Relaxed crystal structures

TiAg5Hg (P4/mmm), relaxed in r2SCAN:
{"group": "P4/mmm", "cell": {"a": 4.006, "c": 8.593}, "sites": [["Ti", "1a", 0, 0, 0], ["Ag", "1c", 0.5, 0.5, 0], ["Ag", "4i", 0, 0.5, 0.2495], ["Hg", "1d", 0.5, 0.5, 0.5]]}

TiAg5Hg (P4/nmm), relaxed in r2SCAN:
{"group": "P4/nmm", "origin": 2, "cell": {"a": 2.937, "c": 28.789}, "sites": [["Ti", "2c", 0.25, 0.25, 0.0334], ["Hg", "2c", 0.25, 0.25, 0.8908], ["Ag", "2c", 0.25, 0.25, 0.1854], ["Ag", "2c", 0.25, 0.25, 0.7444], ["Ag", "2c", 0.25, 0.25, 0.3255], ["Ag", "2c", 0.25, 0.25, 0.6046], ["Ag", "2c", 0.25, 0.25, 0.4652]]}

TiAg5Hg (Pmma), relaxed in r2SCAN:
{"group": "Pmma", "cell": {"a": 4.136, "b": 4.134, "c": 29.167}, "sites": [["Ti", "2e", 0.25, 0, 0.0321], ["Ti", "2f", 0.25, 0.5, 0.9675], ["Ag", "2e", 0.25, 0, 0.8964], ["Ag", "2f", 0.25, 0.5, 0.1035], ["Hg", "2e", 0.25, 0, 0.1768], ["Ag", "2f", 0.25, 0.5, 0.8227], ["Ag", "2e", 0.25, 0, 0.7497], ["Ag", "2f", 0.25, 0.5, 0.2497], ["Ag", "2e", 0.25, 0, 0.3197], ["Ag", "2f", 0.25, 0.5, 0.6808], ["Ag", "2e", 0.25, 0, 0.6076], ["Hg", "2f", 0.25, 0.5, 0.3923], ["Ag", "2e", 0.25, 0, 0.4655], ["Ag", "2f", 0.25, 0.5, 0.535]]}

TiAg5Hg (P4mm), relaxed in r2SCAN:
{"group": "P4mm", "cell": {"a": 2.941, "c": 143.113}, "sites": [["Ti", "1a", 0, 0, 0], ["Hg", "1b", 0.5, 0.5, 0.0148], ["Ti", "1a", 0, 0, 0.0296], ["Hg", "1b", 0.5, 0.5, 0.0445], ["Ti", "1a", 0, 0, 0.0593], ["Hg", "1b", 0.5, 0.5, 0.0742], ["Ti", "1a", 0, 0, 0.0891], ["Hg", "1b", 0.5, 0.5, 0.104], ["Ti", "1a", 0, 0, 0.1189], ["Hg", "1b", 0.5, 0.5, 0.1337], ["Ti", "1a", 0, 0, 0.1486], ["Hg", "1b", 0.5, 0.5, 0.1635], ["Ti", "1a", 0, 0, 0.1784], ["Hg", "1b", 0.5, 0.5, 0.1933], ["Ti", "1a", 0, 0, 0.2082], ["Hg", "1b", 0.5, 0.5, 0.223], ["Ti", "1a", 0, 0, 0.238], ["Hg", "1b", 0.5, 0.5, 0.2528], ["Ti", "1a", 0, 0, 0.2676], ["Hg", "1b", 0.5, 0.5, 0.2823], ["Ag", "1a", 0, 0, 0.2975], ["Ag", "1b", 0.5, 0.5, 0.3116], ["Ag", "1a", 0, 0, 0.3256], ["Ag", "1b", 0.5, 0.5, 0.3397], ["Ag", "1a", 0, 0, 0.3537], ["Ag", "1b", 0.5, 0.5, 0.3678], ["Ag", "1a", 0, 0, 0.3818], ["Ag", "1b", 0.5, 0.5, 0.3959], ["Ag", "1a", 0, 0, 0.4099], ["Ag", "1b", 0.5, 0.5, 0.424], ["Ag", "1a", 0, 0, 0.438], ["Ag", "1b", 0.5, 0.5, 0.4521], ["Ag", "1a", 0, 0, 0.4661], ["Ag", "1b", 0.5, 0.5, 0.4802], ["Ag", "1a", 0, 0, 0.4942], ["Ag", "1b", 0.5, 0.5, 0.5082], ["Ag", "1a", 0, 0, 0.5223], ["Ag", "1b", 0.5, 0.5, 0.5363], ["Ag", "1a", 0, 0, 0.5504], ["Ag", "1b", 0.5, 0.5, 0.5644], ["Ag", "1a", 0, 0, 0.5785], ["Ag", "1b", 0.5, 0.5, 0.5925], ["Ag", "1a", 0, 0, 0.6066], ["Ag", "1b", 0.5, 0.5, 0.6206], ["Ag", "1a", 0, 0, 0.6347], ["Ag", "1b", 0.5, 0.5, 0.6487], ["Ag", "1a", 0, 0, 0.6628], ["Ag", "1b", 0.5, 0.5, 0.6768], ["Ag", "1a", 0, 0, 0.6909], ["Ag", "1b", 0.5, 0.5, 0.7049], ["Ag", "1a", 0, 0, 0.719], ["Ag", "1b", 0.5, 0.5, 0.733], ["Ag", "1a", 0, 0, 0.7471], ["Ag", "1b", 0.5, 0.5, 0.7611], ["Ag", "1a", 0, 0, 0.7752], ["Ag", "1b", 0.5, 0.5, 0.7892], ["Ag", "1a", 0, 0, 0.8033], ["Ag", "1b", 0.5, 0.5, 0.8173], ["Ag", "1a", 0, 0, 0.8313], ["Ag", "1b", 0.5, 0.5, 0.8454], ["Ag", "1a", 0, 0, 0.8594], ["Ag", "1b", 0.5, 0.5, 0.8735], ["Ag", "1a", 0, 0, 0.8875], ["Ag", "1b", 0.5, 0.5, 0.9016], ["Ag", "1a", 0, 0, 0.9156], ["Ag", "1b", 0.5, 0.5, 0.9297], ["Ag", "1a", 0, 0, 0.9437], ["Ag", "1b", 0.5, 0.5, 0.9578], ["Ag", "1a", 0, 0, 0.9718], ["Ag", "1b", 0.5, 0.5, 0.986]]}

TiAg5Hg (P21/m), relaxed in r2SCAN:
{"group": "P2_1/m", "cell": {"a": 9.678, "b": 2.954, "c": 8.754, "beta": 95.68}, "sites": [["Ti", "2e", 0.9661, 0.25, 0.8669], ["Hg", "2e", 0.2504, 0.25, 0.0004], ["Ag", "2e", 0.5329, 0.25, 0.1475], ["Ag", "2e", 0.823, 0.25, 0.292], ["Ag", "2e", 0.1034, 0.25, 0.4239], ["Ag", "2e", 0.3926, 0.25, 0.5721], ["Ag", "2e", 0.6798, 0.25, 0.7048]]}

TiAg5Hg (P4/nmm), relaxed in r2SCAN:
{"group": "P4/nmm", "origin": 2, "cell": {"a": 2.95, "c": 142.359}, "sites": [["Ti", "2c", 0.25, 0.25, 0.0067], ["Hg", "2c", 0.25, 0.25, 0.978], ["Ti", "2c", 0.25, 0.25, 0.0367], ["Hg", "2c", 0.25, 0.25, 0.9485], ["Ti", "2c", 0.25, 0.25, 0.0664], ["Hg", "2c", 0.25, 0.25, 0.9188], ["Ti", "2c", 0.25, 0.25, 0.0961], ["Hg", "2c", 0.25, 0.25, 0.889], ["Ti", "2c", 0.25, 0.25, 0.1258], ["Hg", "2c", 0.25, 0.25, 0.8595], ["Ag", "2c", 0.25, 0.25, 0.1558], ["Ag", "2c", 0.25, 0.25, 0.8302], ["Ag", "2c", 0.25, 0.25, 0.1839], ["Ag", "2c", 0.25, 0.25, 0.8021], ["Ag", "2c", 0.25, 0.25, 0.212], ["Ag", "2c", 0.25, 0.25, 0.774], ["Ag", "2c", 0.25, 0.25, 0.2401], ["Ag", "2c", 0.25, 0.25, 0.7459], ["Ag", "2c", 0.25, 0.25, 0.2682], ["Ag", "2c", 0.25, 0.25, 0.7178], ["Ag", "2c", 0.25, 0.25, 0.2963], ["Ag", "2c", 0.25, 0.25, 0.6897], ["Ag", "2c", 0.25, 0.25, 0.3244], ["Ag", "2c", 0.25, 0.25, 0.6616], ["Ag", "2c", 0.25, 0.25, 0.3525], ["Ag", "2c", 0.25, 0.25, 0.6335], ["Ag", "2c", 0.25, 0.25, 0.3806], ["Ag", "2c", 0.25, 0.25, 0.6054], ["Ag", "2c", 0.25, 0.25, 0.4087], ["Ag", "2c", 0.25, 0.25, 0.5773], ["Ag", "2c", 0.25, 0.25, 0.4368], ["Ag", "2c", 0.25, 0.25, 0.5492], ["Ag", "2c", 0.25, 0.25, 0.4649], ["Ag", "2c", 0.25, 0.25, 0.5211], ["Ag", "2c", 0.25, 0.25, 0.493]]}

TiAg5Hg (P2/m), relaxed in r2SCAN:
{"group": "P2/m", "cell": {"a": 5.041, "b": 2.949, "c": 83.346, "beta": 90.29}, "sites": [["Ti", "2m", 0.1735, 0, 0.0144], ["Hg", "2n", 0.6736, 0.5, 0.0148], ["Ti", "2m", 0.5311, 0, 0.0444], ["Hg", "2n", 0.0312, 0.5, 0.044], ["Ti", "2m", 0.8764, 0, 0.0731], ["Hg", "2n", 0.3761, 0.5, 0.0737], ["Ti", "2m", 0.2352, 0, 0.1034], ["Hg", "2n", 0.7344, 0.5, 0.1027], ["Ti", "2m", 0.5725, 0, 0.1314], ["Hg", "2n", 0.0789, 0.5, 0.1327], ["Ag", "2m", 0.9136, 0, 0.1613], ["Ag", "2n", 0.4245, 0.5, 0.1612], ["Ag", "2m", 0.2583, 0, 0.1895], ["Ag", "2n", 0.759, 0.5, 0.1895], ["Ag", "2m", 0.5988, 0, 0.2177], ["Ag", "2n", 0.099, 0.5, 0.2178], ["Ag", "2m", 0.9387, 0, 0.2459], ["Ag", "2n", 0.4387, 0.5, 0.246], ["Ag", "2m", 0.2787, 0, 0.2742], ["Ag", "2n", 0.7791, 0.5, 0.2742], ["Ag", "2m", 0.6188, 0, 0.3024], ["Ag", "2n", 0.1188, 0.5, 0.3024], ["Ag", "2m", 0.9589, 0, 0.3306], ["Ag", "2n", 0.4593, 0.5, 0.3306], ["Ag", "2m", 0.2991, 0, 0.3588], ["Ag", "2n", 0.7993, 0.5, 0.3589], ["Ag", "2m", 0.6395, 0, 0.3871], ["Ag", "2n", 0.1395, 0.5, 0.3871], ["Ag", "2m", 0.9794, 0, 0.4153], ["Ag", "2n", 0.4797, 0.5, 0.4153], ["Ag", "2m", 0.3197, 0, 0.4435], ["Ag", "2n", 0.8197, 0.5, 0.4436], ["Ag", "2m", 0.6598, 0, 0.4718], ["Ag", "2n", 0.1599, 0.5, 0.4718], ["Ag", "1c", 0, 0, 0.5], ["Ag", "1h", 0.5, 0.5, 0.5]]}

TiAg5Hg (P4mm), no spin, relaxed in r2SCAN:
{"group": "P4mm", "cell": {"a": 2.945, "c": 142.065}, "sites": [["Ti", "1a", 0, 0, 0], ["Hg", "1b", 0.5, 0.5, 0.0146], ["Ti", "1a", 0, 0, 0.0293], ["Hg", "1b", 0.5, 0.5, 0.0439], ["Ti", "1a", 0, 0, 0.0586], ["Hg", "1b", 0.5, 0.5, 0.0733], ["Ti", "1a", 0, 0, 0.088], ["Hg", "1b", 0.5, 0.5, 0.1026], ["Ti", "1a", 0, 0, 0.1173], ["Hg", "1b", 0.5, 0.5, 0.132], ["Ti", "1a", 0, 0, 0.1467], ["Hg", "1b", 0.5, 0.5, 0.1613], ["Ti", "1a", 0, 0, 0.176], ["Hg", "1b", 0.5, 0.5, 0.1907], ["Ti", "1a", 0, 0, 0.2053], ["Hg", "1b", 0.5, 0.5, 0.22], ["Ti", "1a", 0, 0, 0.2347], ["Hg", "1b", 0.5, 0.5, 0.2494], ["Ti", "1a", 0, 0, 0.2641], ["Hg", "1b", 0.5, 0.5, 0.2787], ["Ag", "1a", 0, 0, 0.294], ["Ag", "1b", 0.5, 0.5, 0.3081], ["Ag", "1a", 0, 0, 0.3222], ["Ag", "1b", 0.5, 0.5, 0.3364], ["Ag", "1a", 0, 0, 0.3505], ["Ag", "1b", 0.5, 0.5, 0.3646], ["Ag", "1a", 0, 0, 0.3787], ["Ag", "1b", 0.5, 0.5, 0.3929], ["Ag", "1a", 0, 0, 0.407], ["Ag", "1b", 0.5, 0.5, 0.4211], ["Ag", "1a", 0, 0, 0.4352], ["Ag", "1b", 0.5, 0.5, 0.4493], ["Ag", "1a", 0, 0, 0.4635], ["Ag", "1b", 0.5, 0.5, 0.4776], ["Ag", "1a", 0, 0, 0.4917], ["Ag", "1b", 0.5, 0.5, 0.5058], ["Ag", "1a", 0, 0, 0.5199], ["Ag", "1b", 0.5, 0.5, 0.534], ["Ag", "1a", 0, 0, 0.5482], ["Ag", "1b", 0.5, 0.5, 0.5623], ["Ag", "1a", 0, 0, 0.5764], ["Ag", "1b", 0.5, 0.5, 0.5905], ["Ag", "1a", 0, 0, 0.6046], ["Ag", "1b", 0.5, 0.5, 0.6188], ["Ag", "1a", 0, 0, 0.6329], ["Ag", "1b", 0.5, 0.5, 0.647], ["Ag", "1a", 0, 0, 0.6611], ["Ag", "1b", 0.5, 0.5, 0.6752], ["Ag", "1a", 0, 0, 0.6894], ["Ag", "1b", 0.5, 0.5, 0.7035], ["Ag", "1a", 0, 0, 0.7176], ["Ag", "1b", 0.5, 0.5, 0.7317], ["Ag", "1a", 0, 0, 0.7458], ["Ag", "1b", 0.5, 0.5, 0.7599], ["Ag", "1a", 0, 0, 0.7741], ["Ag", "1b", 0.5, 0.5, 0.7882], ["Ag", "1a", 0, 0, 0.8023], ["Ag", "1b", 0.5, 0.5, 0.8164], ["Ag", "1a", 0, 0, 0.8305], ["Ag", "1b", 0.5, 0.5, 0.8446], ["Ag", "1a", 0, 0, 0.8588], ["Ag", "1b", 0.5, 0.5, 0.8729], ["Ag", "1a", 0, 0, 0.887], ["Ag", "1b", 0.5, 0.5, 0.9011], ["Ag", "1a", 0, 0, 0.9152], ["Ag", "1b", 0.5, 0.5, 0.9293], ["Ag", "1a", 0, 0, 0.9435], ["Ag", "1b", 0.5, 0.5, 0.9576], ["Ag", "1a", 0, 0, 0.9717], ["Ag", "1b", 0.5, 0.5, 0.986]]}
